Relaxed structures from a DFT study of the etch step *Mo + *Br → MoBr(g) (the Mo is an adatom, and takes Br from the terrace) on Mo(110) with 0.9 Br per nm² on its terrace

They can include metastable forms and reference structures, such as a clean host or a free molecule. Learned potentials proposed many of the starting structures, and made any amorphous part.

A slab (1 Br and 65 Mo atoms), relaxed in r2SCAN+rVV10 with the first 32 atoms held:
66
Lattice="10.8912 0 0 -3.6304 10.2683 0 0 0 22.5" pbc="T T F"
Mo 0.908 1.284 6
Mo 3.63 1.284 6
Mo 6.353 1.284 6
Mo 9.076 1.284 6
Mo 0 3.851 6
Mo 2.723 3.851 6
Mo 5.446 3.851 6
Mo 8.168 3.851 6
Mo -0.908 6.418 6
Mo 1.815 6.418 6
Mo 4.538 6.418 6
Mo 7.261 6.418 6
Mo -1.815 8.985 6
Mo 0.908 8.985 6
Mo 3.63 8.985 6
Mo 6.353 8.985 6
Mo 0 0 8.223
Mo 2.723 0 8.223
Mo 5.446 0 8.223
Mo 8.168 0 8.223
Mo -0.908 2.567 8.223
Mo 1.815 2.567 8.223
Mo 4.538 2.567 8.223
Mo 7.261 2.567 8.223
Mo -1.815 5.134 8.223
Mo 0.908 5.134 8.223
Mo 3.63 5.134 8.223
Mo 6.353 5.134 8.223
Mo -2.723 7.701 8.223
Mo 0 7.701 8.223
Mo 2.723 7.701 8.223
Mo 5.446 7.701 8.223
Mo 6.359 1.302 10.434
Mo 2.705 3.827 10.42
Mo -0.923 6.406 10.434
Mo 4.536 6.42 10.429
Mo 6.369 9.01 10.42
Mo 0.911 1.281 10.461
Mo 3.641 1.273 10.465
Mo 9.071 1.29 10.46
Mo 5.438 3.841 10.451
Mo -0.007 3.854 10.46
Mo 8.159 3.857 10.461
Mo 1.804 6.418 10.464
Mo 7.267 6.428 10.452
Mo -1.802 8.978 10.464
Mo 0.919 8.977 10.462
Mo 3.626 8.995 10.464
Mo 2.666 0.04 12.597
Mo 8.155 0.021 12.586
Mo 4.567 2.548 12.6
Mo 1.827 2.58 12.568
Mo 7.26 2.576 12.594
Mo 9.977 2.572 12.588
Mo 0.883 5.14 12.586
Mo 3.623 5.123 12.609
Mo 9.068 5.132 12.594
Mo -2.695 7.68 12.6
Mo 0 7.71 12.617
Mo 5.453 7.712 12.609
Mo 1.807 10.265 12.617
Mo 7.253 10.253 12.568
Mo 6.347 5.138 12.69
Mo 2.791 7.652 12.727
Mo 4.679 6.319 14.405
Br 1.352 8.671 14.738

A slab (1 Br and 65 Mo atoms), relaxed in r2SCAN+rVV10 with the first 32 atoms held:
66
Lattice="10.8912 0 0 -3.6304 10.2683 0 0 0 22.5" pbc="T T F"
Mo 0.908 1.284 6
Mo 3.63 1.284 6
Mo 6.353 1.284 6
Mo 9.076 1.284 6
Mo 0 3.851 6
Mo 2.723 3.851 6
Mo 5.446 3.851 6
Mo 8.168 3.851 6
Mo -0.908 6.418 6
Mo 1.815 6.418 6
Mo 4.538 6.418 6
Mo 7.261 6.418 6
Mo -1.815 8.985 6
Mo 0.908 8.985 6
Mo 3.63 8.985 6
Mo 6.353 8.985 6
Mo 0 0 8.223
Mo 2.723 0 8.223
Mo 5.446 0 8.223
Mo 8.168 0 8.223
Mo -0.908 2.567 8.223
Mo 1.815 2.567 8.223
Mo 4.538 2.567 8.223
Mo 7.261 2.567 8.223
Mo -1.815 5.134 8.223
Mo 0.908 5.134 8.223
Mo 3.63 5.134 8.223
Mo 6.353 5.134 8.223
Mo -2.723 7.701 8.223
Mo 0 7.701 8.223
Mo 2.723 7.701 8.223
Mo 5.446 7.701 8.223
Mo -0.027 3.825 10.423
Mo 8.161 3.841 10.448
Mo 1.815 6.424 10.425
Mo 4.546 6.429 10.443
Mo 0.921 8.993 10.449
Mo 3.647 9.014 10.424
Mo 6.361 8.985 10.446
Mo 0.912 1.276 10.453
Mo 3.63 1.281 10.456
Mo 6.345 1.291 10.463
Mo 9.075 1.284 10.459
Mo 2.721 3.84 10.452
Mo 5.441 3.856 10.46
Mo -0.914 6.413 10.475
Mo 7.269 6.414 10.466
Mo -1.802 8.972 10.473
Mo 0.005 0.003 12.584
Mo 5.418 0.007 12.602
Mo 1.846 2.55 12.605
Mo -0.899 2.596 12.563
Mo 4.542 2.571 12.604
Mo 7.256 2.571 12.586
Mo -1.797 5.122 12.644
Mo 0.94 5.097 12.586
Mo 6.33 5.132 12.584
Mo 2.725 7.701 12.603
Mo 5.468 7.675 12.6
Mo 8.094 7.757 12.628
Mo -0.905 10.264 12.588
Mo 4.531 10.255 12.556
Mo 3.648 5.134 12.688
Mo 0.041 7.677 12.74
Mo 1.898 6.364 14.386
Br -1.605 6.833 14.768

A slab (1 Br and 65 Mo atoms), relaxed in r2SCAN+rVV10 with the first 32 atoms held:
66
Lattice="10.8912 0 0 -3.6304 10.2683 0 0 0 22.5" pbc="T T F"
Mo 0.908 1.284 6
Mo 3.63 1.284 6
Mo 6.353 1.284 6
Mo 9.076 1.284 6
Mo 0 3.851 6
Mo 2.723 3.851 6
Mo 5.446 3.851 6
Mo 8.168 3.851 6
Mo -0.908 6.418 6
Mo 1.815 6.418 6
Mo 4.538 6.418 6
Mo 7.261 6.418 6
Mo -1.815 8.985 6
Mo 0.908 8.985 6
Mo 3.63 8.985 6
Mo 6.353 8.985 6
Mo 0 0 8.223
Mo 2.723 0 8.223
Mo 5.446 0 8.223
Mo 8.168 0 8.223
Mo -0.908 2.567 8.223
Mo 1.815 2.567 8.223
Mo 4.538 2.567 8.223
Mo 7.261 2.567 8.223
Mo -1.815 5.134 8.223
Mo 0.908 5.134 8.223
Mo 3.63 5.134 8.223
Mo 6.353 5.134 8.223
Mo -2.723 7.701 8.223
Mo 0 7.701 8.223
Mo 2.723 7.701 8.223
Mo 5.446 7.701 8.223
Mo -0.022 3.821 10.431
Mo 2.719 3.842 10.449
Mo 8.163 3.872 10.441
Mo 1.815 6.418 10.428
Mo 4.544 6.427 10.448
Mo 0.9 8.984 10.438
Mo 3.647 9.02 10.436
Mo 0.914 1.274 10.451
Mo 3.634 1.281 10.454
Mo 6.352 1.289 10.471
Mo 9.068 1.288 10.475
Mo 5.44 3.857 10.459
Mo -0.914 6.41 10.456
Mo 7.26 6.419 10.451
Mo -1.805 8.979 10.458
Mo 6.358 8.983 10.453
Mo 0.002 0.005 12.589
Mo 5.391 0.032 12.624
Mo 1.843 2.545 12.604
Mo -0.892 2.579 12.556
Mo 4.479 2.628 12.603
Mo 7.237 2.598 12.616
Mo 0.892 5.125 12.604
Mo 6.343 5.12 12.592
Mo 9.05 5.155 12.599
Mo -2.712 7.706 12.591
Mo 2.723 7.706 12.592
Mo 5.46 7.68 12.603
Mo 4.604 10.212 12.609
Mo -0.889 10.258 12.599
Mo 3.609 5.153 12.697
Mo 0.021 7.688 12.682
Mo 1.819 6.409 14.389
Br 6.906 0.922 14.693

A molecule (1 Br and 1 Mo atoms, net moment 5 μB), relaxed in r2SCAN+rVV10:
2
pbc="F F F"
Mo 0.283 -1.174 -0.132
Br -0.283 1.174 0.132

A slab (1 Br and 65 Mo atoms), relaxed in r2SCAN+rVV10 with the first 32 atoms held:
66
Lattice="10.8912 0 0 -3.6304 10.2683 0 0 0 22.5" pbc="T T F"
Mo 0.908 1.284 6
Mo 3.63 1.284 6
Mo 6.353 1.284 6
Mo 9.076 1.284 6
Mo 0 3.851 6
Mo 2.723 3.851 6
Mo 5.446 3.851 6
Mo 8.168 3.851 6
Mo -0.908 6.418 6
Mo 1.815 6.418 6
Mo 4.538 6.418 6
Mo 7.261 6.418 6
Mo -1.815 8.985 6
Mo 0.908 8.985 6
Mo 3.63 8.985 6
Mo 6.353 8.985 6
Mo 0 0 8.223
Mo 2.723 0 8.223
Mo 5.446 0 8.223
Mo 8.168 0 8.223
Mo -0.908 2.567 8.223
Mo 1.815 2.567 8.223
Mo 4.538 2.567 8.223
Mo 7.261 2.567 8.223
Mo -1.815 5.134 8.223
Mo 0.908 5.134 8.223
Mo 3.63 5.134 8.223
Mo 6.353 5.134 8.223
Mo -2.723 7.701 8.223
Mo 0 7.701 8.223
Mo 2.723 7.701 8.223
Mo 5.446 7.701 8.223
Mo 3.615 1.25 10.423
Mo 5.453 3.851 10.425
Mo 8.172 3.866 10.449
Mo 4.545 6.429 10.443
Mo 7.281 6.444 10.424
Mo 0.901 8.975 10.447
Mo 6.35 8.992 10.446
Mo 0.899 1.285 10.453
Mo 6.35 1.276 10.475
Mo 9.06 1.292 10.474
Mo -0.002 3.849 10.456
Mo 2.714 3.845 10.453
Mo -0.899 6.413 10.463
Mo 1.822 6.415 10.46
Mo -1.815 8.984 10.46
Mo 3.625 8.992 10.466
Mo -0.001 0.006 12.585
Mo 2.747 0.018 12.563
Mo 5.428 0.014 12.641
Mo 1.789 2.589 12.606
Mo 4.494 2.586 12.585
Mo 9.981 2.569 12.589
Mo -1.799 5.112 12.599
Mo 0.912 5.141 12.602
Mo 6.352 5.136 12.603
Mo 0.006 7.7 12.585
Mo 2.729 7.678 12.584
Mo 5.413 7.714 12.6
Mo 8.158 7.691 12.556
Mo 4.615 10.216 12.628
Mo 7.227 2.599 12.744
Mo 3.627 5.15 12.688
Mo 5.382 3.903 14.386
Br 6.971 0.761 14.769

A slab (1 Br and 65 Mo atoms), relaxed in r2SCAN+rVV10 with the first 32 atoms held:
66
Lattice="10.8912 0 0 -3.6304 10.2683 0 0 0 22.5" pbc="T T F"
Mo 0.908 1.284 6
Mo 3.63 1.284 6
Mo 6.353 1.284 6
Mo 9.076 1.284 6
Mo 0 3.851 6
Mo 2.723 3.851 6
Mo 5.446 3.851 6
Mo 8.168 3.851 6
Mo -0.908 6.418 6
Mo 1.815 6.418 6
Mo 4.538 6.418 6
Mo 7.261 6.418 6
Mo -1.815 8.985 6
Mo 0.908 8.985 6
Mo 3.63 8.985 6
Mo 6.353 8.985 6
Mo 0 0 8.223
Mo 2.723 0 8.223
Mo 5.446 0 8.223
Mo 8.168 0 8.223
Mo -0.908 2.567 8.223
Mo 1.815 2.567 8.223
Mo 4.538 2.567 8.223
Mo 7.261 2.567 8.223
Mo -1.815 5.134 8.223
Mo 0.908 5.134 8.223
Mo 3.63 5.134 8.223
Mo 6.353 5.134 8.223
Mo -2.723 7.701 8.223
Mo 0 7.701 8.223
Mo 2.723 7.701 8.223
Mo 5.446 7.701 8.223
Mo 3.634 1.281 10.45
Mo -0.025 3.836 10.439
Mo 2.704 3.838 10.445
Mo 8.151 3.851 10.447
Mo 1.808 6.401 10.439
Mo 4.541 6.432 10.448
Mo 0.912 8.996 10.445
Mo 3.653 9.019 10.417
Mo 0.914 1.273 10.455
Mo 6.349 1.29 10.458
Mo 9.082 1.287 10.463
Mo 5.44 3.858 10.459
Mo -0.904 6.409 10.472
Mo 7.26 6.414 10.461
Mo -1.806 8.974 10.459
Mo 6.366 8.981 10.454
Mo 5.425 0.034 12.609
Mo -0.897 2.554 12.558
Mo 1.832 2.553 12.586
Mo 4.55 2.553 12.602
Mo 7.255 2.572 12.587
Mo 6.361 5.127 12.606
Mo 9.061 5.156 12.623
Mo 5.438 7.673 12.628
Mo 8.129 7.736 12.586
Mo 2.748 7.754 12.573
Mo -0.892 10.23 12.59
Mo 4.528 10.26 12.561
Mo 7.261 10.261 12.59
Mo 0.945 5.084 12.657
Mo 3.629 5.108 12.678
Mo 0.018 7.715 12.674
Mo 2.252 6.305 14.416
Br -0.422 6.016 14.873

A slab (1 Br and 65 Mo atoms), relaxed in r2SCAN+rVV10 with the first 32 atoms held:
66
Lattice="10.8912 0 0 -3.6304 10.2683 0 0 0 22.5" pbc="T T F"
Mo 0.908 1.284 6
Mo 3.63 1.284 6
Mo 6.353 1.284 6
Mo 9.076 1.284 6
Mo 0 3.851 6
Mo 2.723 3.851 6
Mo 5.446 3.851 6
Mo 8.168 3.851 6
Mo -0.908 6.418 6
Mo 1.815 6.418 6
Mo 4.538 6.418 6
Mo 7.261 6.418 6
Mo -1.815 8.985 6
Mo 0.908 8.985 6
Mo 3.63 8.985 6
Mo 6.353 8.985 6
Mo 0 0 8.223
Mo 2.723 0 8.223
Mo 5.446 0 8.223
Mo 8.168 0 8.223
Mo -0.908 2.567 8.223
Mo 1.815 2.567 8.223
Mo 4.538 2.567 8.223
Mo 7.261 2.567 8.223
Mo -1.815 5.134 8.223
Mo 0.908 5.134 8.223
Mo 3.63 5.134 8.223
Mo 6.353 5.134 8.223
Mo -2.723 7.701 8.223
Mo 0 7.701 8.223
Mo 2.723 7.701 8.223
Mo 5.446 7.701 8.223
Mo 0.885 1.25 10.417
Mo 3.626 1.272 10.444
Mo -0.003 3.837 10.449
Mo 2.73 3.866 10.439
Mo 1.835 6.43 10.445
Mo 4.563 6.432 10.44
Mo 7.279 6.418 10.446
Mo 6.344 1.294 10.459
Mo 9.063 1.288 10.454
Mo 5.442 3.859 10.472
Mo 8.169 3.854 10.461
Mo -0.902 6.409 10.459
Mo -1.811 8.978 10.457
Mo 0.904 8.987 10.45
Mo 3.624 8.995 10.454
Mo 6.347 8.98 10.463
Mo 0.009 0.008 12.561
Mo 5.431 0.038 12.59
Mo 8.169 0.007 12.591
Mo 1.79 2.514 12.574
Mo 7.301 2.532 12.586
Mo -0.9 2.596 12.628
Mo 6.368 5.112 12.623
Mo 9.068 5.142 12.607
Mo -2.717 7.696 12.586
Mo -0.012 7.715 12.602
Mo 2.706 7.716 12.586
Mo 5.435 7.713 12.558
Mo -0.886 10.234 12.608
Mo 4.519 2.554 12.672
Mo 0.909 5.16 12.678
Mo 3.595 5.184 12.658
Mo 2.286 3.965 14.416
Br 4.959 4.245 14.874
